Relaxed crystal structures

EuRu2Ge2 (I4/mmm), relaxed in r2SCAN:
{"group": "I4/mmm", "cell": {"a": 4.282, "c": 10.095}, "sites": [["Eu", "2a", 0, 0, 0], ["Ru", "4d", 0, 0.5, 0.25], ["Ge", "4e", 0, 0, 0.3634]]}

EuNi2Ge2 (I4/mmm), relaxed in r2SCAN:
{"group": "I4/mmm", "cell": {"a": 4.106, "c": 10.006}, "sites": [["Eu", "2a", 0, 0, 0], ["Ni", "4d", 0, 0.5, 0.25], ["Ge", "4e", 0, 0, 0.365]]}

EuIr2Ga2 (I4/mmm), relaxed in r2SCAN:
{"group": "I4/mmm", "cell": {"a": 4.288, "c": 10.065}, "sites": [["Eu", "2a", 0, 0, 0], ["Ir", "4d", 0, 0.5, 0.25], ["Ga", "4e", 0, 0, 0.3706]]}

EuOs2Ge2 (I4/mmm), relaxed in r2SCAN:
{"group": "I4/mmm", "cell": {"a": 4.245, "c": 10.242}, "sites": [["Eu", "2a", 0, 0, 0], ["Os", "4d", 0, 0.5, 0.25], ["Ge", "4e", 0, 0, 0.3694]]}

EuBe2Ge2 (I4/mmm), relaxed in r2SCAN:
{"group": "I4/mmm", "cell": {"a": 4.052, "c": 9.96}, "sites": [["Eu", "2a", 0, 0, 0], ["Be", "4d", 0, 0.5, 0.25], ["Ge", "4e", 0, 0, 0.3709]]}

EuGa4 (I4/mmm), relaxed in r2SCAN:
{"group": "I4/mmm", "cell": {"a": 4.377, "c": 10.53}, "sites": [["Eu", "2a", 0, 0, 0], ["Ga", "4d", 0, 0.5, 0.25], ["Ga", "4e", 0, 0, 0.3829]]}
